Relaxed structures from a DFT study of these cases:
- the reaction tBuCOOH → O2CtBu* + H* (by O-H scission, opening one of the surface's Si-O bonds; tBuCOOH = pivalic acid) on amorphous SiO2 with 4.1 OH per nm²
- the reaction OH* + tBuCOOH → O2CtBu* + H2O (tBuCOOH = pivalic acid) on amorphous SiO2 with 4.1 OH per nm²
- pivalic acid adsorbed on amorphous SiO2 with 4.1 OH per nm²

They can include metastable forms and reference structures, such as a clean host or a free molecule. Learned potentials proposed many of the starting structures, and made any amorphous part.

A slab (C5H22O62Si29), relaxed in r2SCAN+rVV10 with the first 34 atoms held:
118
Lattice="12.0481 0 0 -0.1842 12.0409 0 0 0 30" pbc="T T F"
H 6.495 8.504 6
H 1.397 2.37 6.221
H 5.891 4.253 6.189
H 11.44 11.547 6.236
O 0.269 11.59 6.618
O 0.771 2.226 6.933
O 8.161 3.645 7.092
H 10.634 4.226 7.212
Si 6.606 3.958 7.436
Si 6.571 8.685 7.449
Si 0.771 0.764 7.654
O 7.192 10.182 7.744
H 2.94 4.14 7.884
Si 9.444 3.98 8.027
O 5.941 2.668 8.148
O 7.549 7.546 8.092
O 5.076 8.57 8.086
O 2.237 0.405 8.21
O 6.488 5.182 8.481
O 9.145 0.083 8.704
O 11.695 0.874 8.784
O 9.067 5.368 8.81
O 3.884 10.753 8.875
O 9.703 2.679 8.951
Si 7.654 6.183 8.968
Si 7.948 10.878 9
Si 3.326 0.06 9.346
Si 10.2 1.178 9.301
Si 4.285 9.267 9.312
O 8.806 9.659 9.647
O 2.968 8.441 9.835
O 6.863 11.426 10.101
O 5.329 9.28 10.562
O 2.308 11.819 10.685
Si 3.017 4.295 9.328
O 3.013 5.89 9.46
O 4.47 1.165 9.66
Si 5.366 2.514 9.67
O 4.385 3.747 9.989
O 1.808 3.587 10.147
O 7.325 6.417 10.537
Si 2.85 7.02 10.571
O 6.522 2.616 10.817
O 10.352 1.096 10.9
Si 9.2 9.472 11.214
O 1.401 6.787 11.268
O 11.722 3.286 11.534
O 10.686 10 11.499
O 4.132 7.028 11.577
Si 1.289 3.312 11.658
O 9.007 7.959 11.711
Si 7.111 11.49 11.706
O 9.034 3.186 11.762
Si 10.444 2.374 11.9
Si 4.965 8.398 11.911
O 7.973 0.86 12.037
Si 7.608 2.431 12.012
Si 7.664 7.078 11.967
Si 2.015 0.282 12.143
O 8.182 10.359 12.102
O 1.938 1.918 12.218
O 0.342 11.78 12.392
O 6.411 7.989 12.489
O 1.685 4.575 12.633
Si 1.171 6.127 12.737
O 5.874 11.325 12.735
Si 11.43 10.567 12.815
O 3.979 9.256 12.853
O 7.958 6.046 13.168
O 2.781 11.625 13.259
O 10.716 1.836 13.388
O 11.719 6.14 13.356
O 0.227 9.306 13.364
O 7.142 2.749 13.528
O 1.972 7.179 13.698
O 10.372 11.217 13.885
H 3.475 3.751 14.024
Si 3.38 10.28 13.956
Si 1.178 8.451 14.369
Si 5.968 11.267 14.387
Si 10.323 0.694 14.46
H 8.032 10.401 14.547
H 4.174 2.254 14.674
Si 8.269 6.441 14.73
O 8.783 0.964 14.842
O 9.724 7.182 14.762
Si 7.405 1.853 14.887
C 3.955 3.298 14.891
Si 11.214 6.586 14.863
O 2.285 9.505 14.876
O 7.136 10.239 14.865
O 4.58 10.681 14.941
O 6.263 0.714 14.969
H 4.898 3.817 15.07
H 7.032 8.292 15.155
O 7.123 7.354 15.379
O 0.173 7.748 15.43
H 1.097 0.938 15.635
O 8.407 5.078 15.611
H 2.251 5.359 15.579
O 11.32 0.845 15.734
O 1.978 1.373 15.699
H 11.843 4.641 15.942
H 9.325 4.933 15.911
O 11.133 5.31 15.854
H 11.503 1.771 15.999
C 1.797 2.66 15.954
O 0.665 3.138 16.051
C 3.081 3.432 16.148
H 7.595 3.702 16.068
O 7.3 2.774 16.185
C 2.767 4.898 16.424
H 3.699 5.445 16.575
H 4.083 1.768 17.144
C 3.819 2.806 17.345
H 2.148 5.019 17.314
H 4.742 3.362 17.516
H 3.213 2.85 18.253

A slab (C5H22O62Si29), relaxed in r2SCAN+rVV10 with the first 34 atoms held:
118
Lattice="12.0481 0 0 -0.1842 12.0409 0 0 0 30" pbc="T T F"
H 6.495 8.504 6
H 1.397 2.37 6.221
H 5.891 4.253 6.189
H 11.44 11.547 6.236
O 0.269 11.59 6.618
O 0.771 2.226 6.933
O 8.161 3.645 7.092
H 10.634 4.226 7.212
Si 6.606 3.958 7.436
Si 6.571 8.685 7.449
Si 0.771 0.764 7.654
O 7.192 10.182 7.744
H 2.94 4.14 7.884
Si 9.444 3.98 8.027
O 5.941 2.668 8.148
O 7.549 7.546 8.092
O 5.076 8.57 8.086
O 2.237 0.405 8.21
O 6.488 5.182 8.481
O 9.145 0.083 8.704
O 11.695 0.874 8.784
O 9.067 5.368 8.81
O 3.884 10.753 8.875
O 9.703 2.679 8.951
Si 7.654 6.183 8.968
Si 7.948 10.878 9
Si 3.326 0.06 9.346
Si 10.2 1.178 9.301
Si 4.285 9.267 9.312
O 8.806 9.659 9.647
O 2.968 8.441 9.835
O 6.863 11.426 10.101
O 5.329 9.28 10.562
O 2.308 11.819 10.685
Si 3.017 4.295 9.328
O 3.012 5.89 9.46
O 4.47 1.165 9.66
Si 5.366 2.514 9.67
O 4.385 3.748 9.989
O 1.808 3.587 10.147
O 7.325 6.417 10.537
Si 2.85 7.02 10.571
O 6.522 2.616 10.817
O 10.352 1.097 10.9
Si 9.2 9.472 11.214
O 1.402 6.787 11.268
O 11.722 3.287 11.535
O 10.685 10.001 11.499
O 4.132 7.028 11.578
Si 1.289 3.312 11.658
O 9.007 7.959 11.712
Si 7.111 11.49 11.706
O 9.034 3.186 11.764
Si 10.445 2.373 11.901
Si 4.966 8.398 11.911
O 7.973 0.86 12.037
Si 7.608 2.431 12.012
Si 7.664 7.078 11.967
Si 2.015 0.282 12.143
O 8.182 10.36 12.103
O 1.938 1.918 12.219
O 0.343 11.78 12.392
O 6.411 7.989 12.49
O 1.686 4.575 12.632
Si 1.172 6.127 12.738
O 5.873 11.326 12.734
Si 11.43 10.567 12.815
O 3.979 9.256 12.854
O 7.958 6.045 13.167
O 2.782 11.626 13.259
O 10.718 1.835 13.388
O 11.72 6.138 13.357
O 0.226 9.305 13.365
O 7.139 2.748 13.528
O 1.972 7.179 13.698
O 10.371 11.217 13.885
H 3.471 3.722 14.016
Si 3.38 10.28 13.956
Si 1.178 8.451 14.369
Si 5.969 11.266 14.386
Si 10.322 0.694 14.46
H 8.027 10.383 14.517
H 4.167 2.227 14.676
Si 8.27 6.437 14.73
O 8.783 0.968 14.842
O 9.724 7.181 14.763
Si 7.403 1.853 14.888
C 3.952 3.275 14.886
Si 11.215 6.585 14.863
O 2.285 9.506 14.876
O 7.137 10.237 14.86
O 4.58 10.681 14.941
O 6.265 0.712 14.97
H 4.897 3.791 15.058
H 7.03 8.285 15.158
O 7.123 7.347 15.381
O 0.173 7.747 15.431
H 1.088 0.932 15.643
O 8.411 5.073 15.608
H 2.255 5.346 15.564
O 11.317 0.844 15.736
O 1.97 1.365 15.705
H 11.845 4.641 15.945
H 9.328 4.929 15.909
O 11.134 5.31 15.855
H 11.499 1.77 16.003
C 1.794 2.653 15.957
O 0.664 3.135 16.056
C 3.082 3.421 16.143
H 7.594 3.7 16.07
O 7.294 2.774 16.185
C 2.774 4.891 16.408
H 3.709 5.436 16.548
H 4.072 1.759 17.153
C 3.82 2.801 17.344
H 2.161 5.021 17.302
H 4.749 3.349 17.504
H 3.219 2.862 18.254

A slab (C5H22O62Si29), relaxed in r2SCAN+rVV10 with the first 34 atoms held:
118
Lattice="12.0481 0 0 -0.1842 12.0409 0 0 0 30" pbc="T T F"
H 6.495 8.504 6
H 1.397 2.37 6.221
H 5.891 4.253 6.189
H 11.44 11.547 6.236
O 0.269 11.59 6.618
O 0.771 2.226 6.933
O 8.161 3.645 7.092
H 10.634 4.226 7.212
Si 6.606 3.958 7.436
Si 6.571 8.685 7.449
Si 0.771 0.764 7.654
O 7.192 10.182 7.744
H 2.94 4.14 7.884
Si 9.444 3.98 8.027
O 5.941 2.668 8.148
O 7.549 7.546 8.092
O 5.076 8.57 8.086
O 2.237 0.405 8.21
O 6.488 5.182 8.481
O 9.145 0.083 8.704
O 11.695 0.874 8.784
O 9.067 5.368 8.81
O 3.884 10.753 8.875
O 9.703 2.679 8.951
Si 7.654 6.183 8.968
Si 7.948 10.878 9
Si 3.326 0.06 9.346
Si 10.2 1.178 9.301
Si 4.285 9.267 9.312
O 8.806 9.659 9.647
O 2.968 8.441 9.835
O 6.863 11.426 10.101
O 5.329 9.28 10.562
O 2.308 11.819 10.685
Si 3.017 4.295 9.328
O 3.014 5.891 9.457
O 4.47 1.165 9.66
Si 5.365 2.514 9.67
O 4.384 3.747 9.99
O 1.806 3.589 10.146
O 7.326 6.418 10.537
Si 2.851 7.02 10.569
O 6.522 2.617 10.816
O 10.351 1.096 10.9
Si 9.2 9.472 11.214
O 1.401 6.785 11.265
O 11.721 3.286 11.534
O 10.685 10.002 11.498
O 4.133 7.027 11.576
Si 1.288 3.312 11.657
O 9.007 7.959 11.712
Si 7.111 11.489 11.706
O 9.033 3.185 11.767
Si 10.444 2.373 11.902
Si 4.965 8.397 11.91
O 7.972 0.86 12.037
Si 7.607 2.431 12.013
Si 7.664 7.078 11.967
Si 2.016 0.282 12.143
O 8.182 10.359 12.102
O 1.937 1.918 12.217
O 0.344 11.779 12.394
O 6.411 7.989 12.489
O 1.684 4.575 12.632
Si 1.172 6.127 12.735
O 5.874 11.325 12.735
Si 11.431 10.566 12.815
O 3.978 9.256 12.852
O 7.959 6.045 13.168
O 2.785 11.627 13.259
O 10.72 1.834 13.389
O 11.719 6.14 13.353
O 0.224 9.303 13.364
O 7.135 2.747 13.528
O 1.972 7.179 13.695
O 10.372 11.216 13.885
H 3.477 3.709 13.978
Si 3.38 10.279 13.955
Si 1.178 8.45 14.367
Si 5.969 11.263 14.387
Si 10.321 0.693 14.46
H 8.032 10.393 14.536
H 4.131 2.185 14.611
Si 8.27 6.438 14.73
O 8.78 0.963 14.837
C 3.951 3.235 14.837
O 9.726 7.179 14.763
Si 7.401 1.85 14.887
Si 11.216 6.583 14.861
O 2.283 9.506 14.874
O 7.138 10.235 14.862
O 4.581 10.676 14.941
O 6.263 0.709 14.972
H 4.914 3.719 15.006
H 7.034 8.29 15.156
O 7.125 7.352 15.38
O 0.175 7.744 15.429
H 2.291 5.33 15.524
H 1.075 0.92 15.635
O 8.409 5.075 15.61
O 11.309 0.843 15.741
O 1.961 1.347 15.683
O 11.137 5.304 15.849
C 1.798 2.637 15.933
H 11.849 4.636 15.935
H 9.326 4.928 15.908
H 11.495 1.769 16.004
O 0.673 3.128 16.042
C 3.094 3.394 16.103
H 7.595 3.699 16.068
O 7.298 2.772 16.184
C 2.805 4.867 16.368
H 3.747 5.399 16.51
H 4.087 1.729 17.106
C 3.836 2.771 17.3
H 2.194 5.005 17.262
H 4.766 3.318 17.458
H 3.238 2.831 18.212

A slab (C5H22O62Si29), relaxed in r2SCAN+rVV10 with the first 34 atoms held:
118
Lattice="12.0481 0 0 -0.1842 12.0409 0 0 0 30" pbc="T T F"
H 6.495 8.504 6
H 1.397 2.37 6.221
H 5.891 4.253 6.189
H 11.44 11.547 6.236
O 0.269 11.59 6.618
O 0.771 2.226 6.933
O 8.161 3.645 7.092
H 10.634 4.226 7.212
Si 6.606 3.958 7.436
Si 6.571 8.685 7.449
Si 0.771 0.764 7.654
O 7.192 10.182 7.744
H 2.94 4.14 7.884
Si 9.444 3.98 8.027
O 5.941 2.668 8.148
O 7.549 7.546 8.092
O 5.076 8.57 8.086
O 2.237 0.405 8.21
O 6.488 5.182 8.481
O 9.145 0.083 8.704
O 11.695 0.874 8.784
O 9.067 5.368 8.81
O 3.884 10.753 8.875
O 9.703 2.679 8.951
Si 7.654 6.183 8.968
Si 7.948 10.878 9
Si 3.326 0.06 9.346
Si 10.2 1.178 9.301
Si 4.285 9.267 9.312
O 8.806 9.659 9.647
O 2.968 8.441 9.835
O 6.863 11.426 10.101
O 5.329 9.28 10.562
O 2.308 11.819 10.685
Si 3.023 4.299 9.329
O 3.016 5.894 9.468
O 4.469 1.166 9.661
Si 5.369 2.513 9.672
O 4.391 3.749 9.99
O 1.814 3.594 10.151
O 7.315 6.416 10.534
Si 2.845 7.023 10.58
O 6.523 2.61 10.824
O 10.356 1.098 10.9
Si 9.196 9.466 11.215
O 1.402 6.78 11.285
O 11.721 3.297 11.519
O 10.679 9.993 11.503
O 4.126 7.035 11.589
Si 1.285 3.32 11.657
O 9.001 7.95 11.704
Si 7.115 11.489 11.705
O 9.04 3.185 11.759
Si 10.453 2.375 11.901
Si 4.963 8.405 11.913
O 7.984 0.854 12.038
Si 7.619 2.426 12.013
Si 7.655 7.078 11.963
Si 2 0.281 12.136
O 8.172 10.348 12.102
O 1.93 1.919 12.214
O 0.328 11.785 12.366
O 6.408 7.995 12.487
O 1.683 4.571 12.647
O 5.873 11.339 12.733
Si 1.166 6.126 12.759
Si 11.42 10.576 12.816
O 3.982 9.269 12.857
O 7.931 6.043 13.165
O 2.762 11.632 13.264
O 10.743 1.854 13.389
O 11.71 6.141 13.369
O 0.235 9.324 13.361
O 7.167 2.741 13.535
O 1.966 7.187 13.714
H 3.39 2.918 13.89
O 10.362 11.233 13.875
Si 3.372 10.287 13.958
Si 1.163 8.462 14.376
Si 5.976 11.272 14.383
Si 10.386 0.715 14.483
H 8.037 10.403 14.563
H 4.325 4.198 14.684
Si 8.234 6.469 14.722
O 9.685 7.223 14.729
H 4.818 2.519 14.842
C 3.954 3.173 14.785
O 8.838 0.983 14.869
Si 7.458 1.852 14.896
Si 11.172 6.61 14.858
O 2.288 9.503 14.884
O 7.134 10.231 14.856
O 4.575 10.709 14.937
O 6.311 0.71 14.98
H 7.017 8.333 15.131
O 7.079 7.39 15.349
H 2.194 1.119 15.362
O 0.138 7.767 15.424
O 8.357 5.124 15.63
O 11.398 0.819 15.725
O 1.975 5.089 15.748
H 2.904 5.345 15.664
H 11.853 1.657 15.901
C 1.852 3.77 15.938
H 11.683 4.62 15.903
H 9.284 4.983 15.915
O 11.018 5.346 15.856
O 0.715 3.329 15.995
C 3.118 2.959 16.058
H 7.581 3.718 16.064
C 2.766 1.483 16.216
O 7.302 2.784 16.183
H 3.686 0.901 16.283
H 2.176 1.309 17.116
H 4.195 4.499 17.205
C 3.91 3.447 17.284
H 4.833 2.87 17.35
H 3.34 3.312 18.204

A slab (C5H22O62Si29), relaxed in r2SCAN+rVV10 with the first 34 atoms held:
118
Lattice="12.0481 0 0 -0.1842 12.0409 0 0 0 30" pbc="T T F"
H 6.495 8.504 6
H 1.397 2.37 6.221
H 5.891 4.253 6.189
H 11.44 11.547 6.236
O 0.269 11.59 6.618
O 0.771 2.226 6.933
O 8.161 3.645 7.092
H 10.634 4.226 7.212
Si 6.606 3.958 7.436
Si 6.571 8.685 7.449
Si 0.771 0.764 7.654
O 7.192 10.182 7.744
H 2.94 4.14 7.884
Si 9.444 3.98 8.027
O 5.941 2.668 8.148
O 7.549 7.546 8.092
O 5.076 8.57 8.086
O 2.237 0.405 8.21
O 6.488 5.182 8.481
O 9.145 0.083 8.704
O 11.695 0.874 8.784
O 9.067 5.368 8.81
O 3.884 10.753 8.875
O 9.703 2.679 8.951
Si 7.654 6.183 8.968
Si 7.948 10.878 9
Si 3.326 0.06 9.346
Si 10.2 1.178 9.301
Si 4.285 9.267 9.312
O 8.806 9.659 9.647
O 2.968 8.441 9.835
O 6.863 11.426 10.101
O 5.329 9.28 10.562
O 2.308 11.819 10.685
Si 3.011 4.289 9.332
O 2.984 5.883 9.482
O 4.471 1.166 9.662
Si 5.367 2.516 9.672
O 4.387 3.751 9.988
O 1.808 3.558 10.14
O 7.317 6.418 10.534
Si 2.838 7.026 10.583
O 6.529 2.62 10.818
O 10.357 1.092 10.901
Si 9.199 9.463 11.211
O 1.395 6.824 11.297
O 10.692 9.98 11.474
O 11.731 3.277 11.55
O 4.129 7.032 11.582
Si 1.299 3.31 11.662
O 8.999 7.953 11.711
Si 7.113 11.488 11.704
O 9.051 3.176 11.781
Si 10.461 2.359 11.912
Si 4.96 8.402 11.913
O 7.983 0.855 12.025
Si 7.619 2.426 12.01
Si 7.653 7.076 11.965
Si 2.014 0.285 12.142
O 8.185 10.356 12.103
O 1.948 1.918 12.228
O 0.336 11.784 12.367
O 6.408 7.997 12.49
O 1.698 4.591 12.602
O 5.876 11.335 12.735
Si 1.167 6.128 12.753
Si 11.448 10.549 12.779
O 3.977 9.263 12.857
O 7.932 6.038 13.164
O 0.27 9.303 13.317
O 2.769 11.626 13.266
O 10.743 1.802 13.397
O 11.706 6.155 13.356
O 7.159 2.731 13.531
O 1.971 7.16 13.736
O 10.375 11.176 13.851
H 3.691 4.073 13.97
Si 3.371 10.283 13.961
Si 10.313 0.65 14.43
H 4.243 2.437 14.393
Si 1.179 8.451 14.365
H 7.984 10.316 14.414
Si 5.961 11.269 14.387
C 4.153 3.466 14.748
Si 8.242 6.446 14.723
O 9.682 7.224 14.729
O 8.775 0.894 14.813
Si 11.174 6.626 14.846
O 7.127 10.23 14.849
Si 7.424 1.829 14.883
H 5.156 3.854 14.935
O 2.282 9.503 14.885
O 4.57 10.693 14.944
O 6.263 0.712 14.982
H 6.984 8.279 15.15
O 7.084 7.343 15.376
O 0.126 7.798 15.411
O 1.008 3.703 15.463
H 0.93 1.442 15.619
O 8.408 5.092 15.611
O 11.296 0.854 15.722
O 1.872 1.68 15.77
C 1.968 3.005 15.751
H 11.808 4.707 15.818
H 2.79 5.615 15.752
H 9.338 4.96 15.889
O 11.08 5.367 15.855
C 3.351 3.535 16.061
H 7.663 3.684 16.054
O 7.394 2.749 16.184
H 11.159 0.29 16.487
C 3.248 4.989 16.518
H 4.249 5.374 16.719
H 4.165 1.65 16.792
C 4.031 2.676 17.131
H 5.016 3.089 17.348
H 2.656 5.076 17.432
H 3.447 2.665 18.054

A slab (C5H22O62Si29), relaxed in r2SCAN+rVV10 with the first 34 atoms held:
118
Lattice="12.0481 0 0 -0.1842 12.0409 0 0 0 30" pbc="T T F"
H 6.495 8.504 6
H 1.397 2.37 6.221
H 5.891 4.253 6.189
H 11.44 11.547 6.236
O 0.269 11.59 6.618
O 0.771 2.226 6.933
O 8.161 3.645 7.092
H 10.634 4.226 7.212
Si 6.606 3.958 7.436
Si 6.571 8.685 7.449
Si 0.771 0.764 7.654
O 7.192 10.182 7.744
H 2.94 4.14 7.884
Si 9.444 3.98 8.027
O 5.941 2.668 8.148
O 7.549 7.546 8.092
O 5.076 8.57 8.086
O 2.237 0.405 8.21
O 6.488 5.182 8.481
O 9.145 0.083 8.704
O 11.695 0.874 8.784
O 9.067 5.368 8.81
O 3.884 10.753 8.875
O 9.703 2.679 8.951
Si 7.654 6.183 8.968
Si 7.948 10.878 9
Si 3.326 0.06 9.346
Si 10.2 1.178 9.301
Si 4.285 9.267 9.312
O 8.806 9.659 9.647
O 2.968 8.441 9.835
O 6.863 11.426 10.101
O 5.329 9.28 10.562
O 2.308 11.819 10.685
Si 3.017 4.296 9.327
O 3.028 5.892 9.448
O 4.471 1.163 9.66
Si 5.365 2.514 9.669
O 4.382 3.744 9.991
O 1.804 3.599 10.148
O 7.326 6.416 10.537
Si 2.854 7.017 10.562
O 6.521 2.621 10.814
O 10.353 1.099 10.901
O 1.4 6.776 11.246
Si 9.196 9.477 11.218
O 11.727 3.281 11.542
O 10.676 10.012 11.513
O 4.131 7.025 11.575
Si 1.293 3.312 11.66
O 9.008 7.96 11.713
Si 7.108 11.492 11.706
O 9.036 3.192 11.75
Si 10.444 2.373 11.906
Si 4.969 8.393 11.908
O 7.97 0.864 12.03
Si 7.613 2.436 12.003
Si 7.669 7.077 11.966
Si 2.007 0.283 12.141
O 8.167 10.353 12.103
O 1.954 1.92 12.21
O 0.334 11.789 12.388
O 6.412 7.981 12.491
O 1.692 4.577 12.634
Si 1.167 6.128 12.718
O 5.865 11.338 12.732
Si 11.412 10.59 12.833
O 3.992 9.251 12.86
O 7.962 6.041 13.166
O 11.711 6.143 13.326
O 2.779 11.618 13.251
O 10.691 1.853 13.4
O 0.208 9.324 13.384
O 7.142 2.76 13.518
O 1.961 7.187 13.675
Si 3.371 10.271 13.95
O 10.352 11.244 13.89
H 3.697 4.455 14.08
Si 1.164 8.452 14.363
Si 5.947 11.293 14.383
Si 10.315 0.722 14.494
H 4.608 3.02 14.566
H 8.021 10.472 14.615
Si 8.274 6.423 14.73
O 8.741 0.933 14.822
Si 11.22 6.562 14.843
O 9.729 7.159 14.773
O 6.202 0.756 14.949
Si 7.394 1.856 14.875
C 4.197 3.969 14.917
O 2.287 9.489 14.873
O 7.115 10.28 14.886
O 4.557 10.708 14.941
H 5.04 4.59 15.226
H 7.026 8.267 15.153
H 3.385 1.491 15.368
O 2.425 1.626 15.357
O 7.126 7.332 15.385
O 0.176 7.721 15.422
O 8.409 5.058 15.608
C 2.109 2.868 15.726
H 2.152 5.626 15.718
O 11.24 0.908 15.789
H 11.846 1.671 15.795
O 0.922 3.158 15.751
H 11.88 4.595 15.824
O 11.162 5.259 15.804
H 9.33 4.888 15.883
H 7.592 3.692 16.071
C 3.248 3.794 16.114
O 7.275 2.771 16.177
C 2.687 5.147 16.538
H 3.509 5.805 16.822
H 4.499 2.214 17.008
C 4.004 3.146 17.289
H 2.008 5.053 17.387
H 4.79 3.828 17.616
H 3.337 2.953 18.131

A slab (H12O60Si29), relaxed in r2SCAN+rVV10 with the first 34 atoms held:
101
Lattice="12.0481 0 0 -0.1842 12.0409 0 0 0 30" pbc="T T F"
H 6.495 8.504 6
H 1.397 2.37 6.221
H 5.891 4.253 6.189
H 11.44 11.547 6.236
O 0.269 11.59 6.618
O 0.771 2.226 6.933
O 8.161 3.645 7.092
H 10.634 4.226 7.212
Si 6.606 3.958 7.436
Si 6.571 8.685 7.449
Si 0.771 0.764 7.654
O 7.192 10.182 7.744
H 2.94 4.14 7.884
Si 9.444 3.98 8.027
O 5.941 2.668 8.148
O 7.549 7.546 8.092
O 5.076 8.57 8.086
O 2.237 0.405 8.21
O 6.488 5.182 8.481
O 9.145 0.083 8.704
O 11.695 0.874 8.784
O 9.067 5.368 8.81
O 3.884 10.753 8.875
O 9.703 2.679 8.951
Si 7.654 6.183 8.968
Si 7.948 10.878 9
Si 3.326 0.06 9.346
Si 10.2 1.178 9.301
Si 4.285 9.267 9.312
O 8.806 9.659 9.647
O 2.968 8.441 9.835
O 6.863 11.426 10.101
O 5.329 9.28 10.562
O 2.308 11.819 10.685
Si 3.013 4.294 9.331
O 3.011 5.891 9.459
O 4.472 1.164 9.661
Si 5.366 2.515 9.669
O 4.382 3.746 9.988
O 1.804 3.597 10.161
O 7.321 6.42 10.536
Si 2.853 7.019 10.571
O 6.531 2.626 10.807
O 10.349 1.09 10.902
Si 9.2 9.472 11.214
O 1.41 6.785 11.28
O 10.689 9.989 11.492
O 11.73 3.265 11.562
O 4.137 7.027 11.575
Si 1.298 3.308 11.675
O 9 7.96 11.715
Si 7.108 11.489 11.705
O 9.046 3.175 11.785
Si 10.452 2.35 11.924
Si 4.96 8.402 11.91
O 7.959 0.863 12.04
Si 7.608 2.437 12.01
Si 7.654 7.084 11.964
Si 2.016 0.281 12.143
O 8.186 10.366 12.103
O 1.955 1.915 12.221
O 0.34 11.781 12.37
O 6.407 8.001 12.49
O 1.685 4.57 12.654
Si 1.178 6.122 12.746
O 5.866 11.315 12.725
O 3.963 9.255 12.846
Si 11.435 10.568 12.803
O 7.934 6.05 13.169
O 11.712 6.15 13.348
O 2.771 11.623 13.269
O 10.722 1.805 13.413
O 0.24 9.308 13.35
O 7.122 2.767 13.518
O 1.966 7.166 13.722
O 10.374 11.212 13.869
Si 3.373 10.276 13.957
Si 1.179 8.456 14.365
Si 5.954 11.278 14.378
Si 10.289 0.671 14.48
H 8.02 10.415 14.499
Si 8.232 6.464 14.726
O 9.699 7.184 14.748
O 8.737 0.946 14.813
Si 11.195 6.621 14.835
O 6.218 0.733 14.943
Si 7.373 1.857 14.868
O 2.287 9.499 14.883
O 7.139 10.27 14.863
O 4.578 10.67 14.938
H 7.027 8.344 15.136
O 7.108 7.406 15.366
O 0.153 7.766 15.422
O 8.344 5.113 15.628
O 11.197 0.774 15.815
O 11.12 5.339 15.847
H 9.242 4.945 15.953
H 7.526 3.707 16.059
H 11.928 4.901 16.122
O 7.315 2.76 16.181
H 10.828 1.229 16.573

A slab (C5H22O62Si29), relaxed in r2SCAN+rVV10 with the first 34 atoms held:
118
Lattice="12.0481 0 0 -0.1842 12.0409 0 0 0 30" pbc="T T F"
H 6.495 8.504 6
H 1.397 2.37 6.221
H 5.891 4.253 6.189
H 11.44 11.547 6.236
O 0.269 11.59 6.618
O 0.771 2.226 6.933
O 8.161 3.645 7.092
H 10.634 4.226 7.212
Si 6.606 3.958 7.436
Si 6.571 8.685 7.449
Si 0.771 0.764 7.654
O 7.192 10.182 7.744
H 2.94 4.14 7.884
Si 9.444 3.98 8.027
O 5.941 2.668 8.148
O 7.549 7.546 8.092
O 5.076 8.57 8.086
O 2.237 0.405 8.21
O 6.488 5.182 8.481
O 9.145 0.083 8.704
O 11.695 0.874 8.784
O 9.067 5.368 8.81
O 3.884 10.753 8.875
O 9.703 2.679 8.951
Si 7.654 6.183 8.968
Si 7.948 10.878 9
Si 3.326 0.06 9.346
Si 10.2 1.178 9.301
Si 4.285 9.267 9.312
O 8.806 9.659 9.647
O 2.968 8.441 9.835
O 6.863 11.426 10.101
O 5.329 9.28 10.562
O 2.308 11.819 10.685
Si 3.018 4.322 9.301
O 3.055 5.917 9.429
O 4.454 1.17 9.645
Si 5.33 2.522 9.646
O 1.778 3.6 10.04
O 4.361 3.756 9.987
O 7.3 6.418 10.53
Si 2.941 7.012 10.583
O 6.484 2.624 10.765
O 10.312 1.153 10.919
Si 9.166 9.488 11.246
O 11.665 3.36 11.314
O 1.604 6.639 11.413
Si 1.221 3.256 11.514
O 8.942 3.276 11.629
O 4.232 7.04 11.562
O 9.007 7.95 11.675
Si 7.086 11.535 11.716
Si 10.378 2.528 11.811
O 10.627 9.966 11.774
Si 7.655 7.091 11.944
Si 4.99 8.439 11.938
Si 7.549 2.5 11.961
Si 1.925 0.262 12.104
O 7.908 0.928 12.076
O 1.837 1.879 12.085
O 8.117 10.364 12.083
H 0.308 8.633 12.166
O 0.234 11.818 12.353
O 6.448 8.036 12.498
O 1.703 4.349 12.605
O 5.838 11.366 12.73
Si 1.43 5.915 12.848
O 1.043 8.696 12.785
O 3.979 9.31 12.839
Si 11.091 10.959 12.993
O 7.967 6.04 13.133
O 2.707 11.677 13.234
O 10.649 2.298 13.382
O 7.021 2.948 13.42
O -0.059 6.082 13.454
O 9.896 11.842 13.596
H 3.425 3.617 13.921
O 2.513 6.465 13.939
Si 3.349 10.343 13.915
H 5.098 4.103 14.234
Si 0.779 9.089 14.341
O 11.633 10.174 14.31
Si 10.143 1.183 14.439
Si 5.93 11.41 14.388
O 4.568 7.012 14.541
Si 8.38 6.482 14.647
O 9.85 7.181 14.618
C 4.144 3.864 14.699
C 3.638 6.248 14.652
Si 11.357 6.66 14.838
O 2.208 9.636 14.835
O 6.184 0.9 14.869
Si 7.193 2.154 14.852
H 7.267 9.657 14.942
O 4.529 10.796 14.907
O 8.704 1.589 15.003
H 6.383 7.394 15.046
O 7.2 10.621 14.977
O 7.325 7.568 15.226
H 4.283 2.99 15.337
H 1.596 4.381 15.307
O 0.28 7.874 15.294
O 11.259 1.152 15.613
C 3.648 5.036 15.565
O 8.477 5.154 15.588
H 9.366 4.991 15.943
O 11.209 5.507 15.981
O 6.816 3.093 16.095
H 7.328 3.92 16.112
C 2.259 4.709 16.111
H 11.244 0.418 16.229
H 11.961 4.95 16.191
H 5.605 5.548 16.369
H 1.835 5.571 16.635
C 4.606 5.306 16.726
H 2.342 3.883 16.82
H 4.684 4.414 17.347
H 4.252 6.139 17.336
